Relaxed surfaces of AgGe2P3 (Imm2)

Miller indices refer to the conventional cell with roughly a = 3.9 Å, b = 11.7 Å, c = 5.5 Å. A slab's termination, or an adsorbate's site, needn't be the most stable one. Unless it was free, the lattice is the bulk crystal's, which may come from another functional.

A (101) slab (5 Ag, 10 Ge and 15 P atoms), relaxed in r2SCAN+rVV10 with the first 6 atoms held:
30
Lattice="6.7096 0 0 -3.2644 5.8619 0 0 0 27.809" pbc="T T F"
P 5.382 1.685 13.509
P -1.146 5.522 13.509
P 2.052 3.492 13.597
Ge 3.174 1.636 14.295
Ge -0.115 3.569 14.295
Ag 3.249 5.527 14.3
P 3.895 2.415 7.012
P 0.215 4.578 7.012
Ag 1.522 2.59 7.568
Ge 4.517 0.481 8.109
Ge -1.778 4.18 8.109
P 0.293 0.498 8.208
P 0.858 1.459 10.188
P 4.517 3.72 10.407
P 1.053 5.756 10.407
Ag 2.102 3.576 11.044
Ge 5.455 1.745 11.191
Ge -1.13 5.615 11.191
P 3.205 1.464 16.631
P -0.28 3.512 16.631
P 3.094 5.264 16.784
Ag 0.843 1.434 17.365
Ge 4.239 3.383 17.5
Ge 0.893 5.349 17.5
P 0.455 0.774 19.745
P 4.181 3.024 19.797
P 0.608 5.125 19.797
Ag 1.704 2.899 19.894
Ge 5.111 1.051 20.761
Ge -1.569 4.977 20.761

A (011) slab (6 Ag, 12 Ge and 18 P atoms), relaxed in r2SCAN+rVV10 with the first 12 atoms held:
36
Lattice="6.7096 0 0 -2.1611 7.3028 0 0 0 28.1892" pbc="T T F"
P 2.473 2.717 12.265
P 1.393 6.369 12.265
Ge 4.64 3.359 12.549
Ge 3.56 7.01 12.549
P 5.853 1.732 13.781
P 4.772 5.383 13.781
Ge 1.352 2.386 14.219
Ge 0.271 6.037 14.219
P 2.407 0.712 15.531
P 1.327 4.364 15.531
Ag 4.722 1.397 15.925
Ag 3.642 5.049 15.925
Ge 2.437 2.808 7.13
P -0.099 2.792 7.212
P -0.709 4.973 7.239
Ge 1.363 6.227 7.509
P 3.306 1.037 8.679
P 2.454 4.579 8.792
Ge 5.533 1.749 9.091
Ge 4.617 5.251 9.174
P 0.018 0.041 10.364
P -1.042 3.633 10.517
Ag 2.321 0.685 10.905
Ag 1.263 4.343 10.914
P 4.787 3.402 17.344
P 3.703 7.053 17.351
Ge 1.346 0.397 17.598
Ge 0.268 4.051 17.598
P 1.55 2.444 18.781
P 0.469 6.096 18.785
Ge 3.747 3.095 19.429
Ge 2.667 6.745 19.434
Ag -0.085 1.963 20.436
Ag -1.165 5.609 20.438
P 4.366 1.294 20.838
P 3.285 4.941 20.84

A (112) slab (5 Ag, 10 Ge and 15 P atoms), relaxed in r2SCAN+rVV10 with the first 12 atoms held:
30
Lattice="6.7096 0 0 -2.1839 8.3216 0 0 0 25.3898" pbc="T T F"
P 1.038 0.073 10.794
Ge 2.093 2.199 10.771
Ag 5.432 0.378 11.523
P 2.052 6.55 11.644
P 5.382 4.845 12.248
Ge -0.115 6.885 12.261
P 2.118 2.971 13.016
Ge 3.174 5.097 12.994
Ag -0.197 3.275 13.745
P 5.317 1.125 13.867
Ge 3.15 1.461 14.483
P -0.247 7.742 14.471
P 1.252 7.605 7.557
P 0.173 1.443 7.759
P 4.744 5.7 8.253
Ge 4.726 0.887 8.439
Ge -0.838 7.747 8.6
P 0.837 3.218 9.042
Ag 2.573 6.305 9.269
Ge 5.514 4.266 9.913
P 4.333 2.222 10.218
P 3.277 5.789 15.236
Ge 4.227 7.938 15.224
Ag 0.885 5.938 15.64
P -0.471 4.064 16.301
P 2.898 2.402 16.613
Ge 0.616 2.275 16.969
Ge 4.033 4.497 17.117
P 0.018 0.126 17.499
Ag 4.44 0.839 17.519

A (100) slab (6 Ag, 12 Ge and 18 P atoms), relaxed in r2SCAN+rVV10:
36
Lattice="5.633 0 0 0 11.5691 0 0 0 23.9198" pbc="T T F"
P 4.558 5.785 6.561
P 4.054 2.132 7.06
P 4.054 9.437 7.06
Ag 5.252 0 7.539
Ge 5.251 3.954 7.699
Ge 5.251 7.615 7.699
Ag 3.214 5.785 8.812
P 1.574 0 8.969
Ge 2.853 1.909 9.008
Ge 2.853 9.66 9.008
P 1.474 3.902 9.167
P 1.474 7.667 9.167
Ag 0.066 0 10.938
P 4.258 2.008 10.937
P 4.258 9.561 10.937
P 4.387 5.785 11.026
Ge 0.066 3.89 11.085
Ge 0.066 7.679 11.085
Ge 2.883 1.894 12.835
Ge 2.883 9.675 12.835
P 1.571 0 12.893
P 1.441 3.776 12.983
Ag 2.882 5.785 12.982
P 1.441 7.793 12.983
P 4.291 1.883 14.753
P 4.291 9.686 14.753
Ge 0.037 3.875 14.912
Ge 0.037 7.694 14.912
P 4.39 5.785 14.951
Ag 0.397 0 15.108
Ge 2.434 1.831 16.22
Ge 2.434 9.738 16.22
Ag 2.436 5.785 16.381
P 1.238 3.652 16.86
P 1.238 7.917 16.86
P 1.741 0 17.359
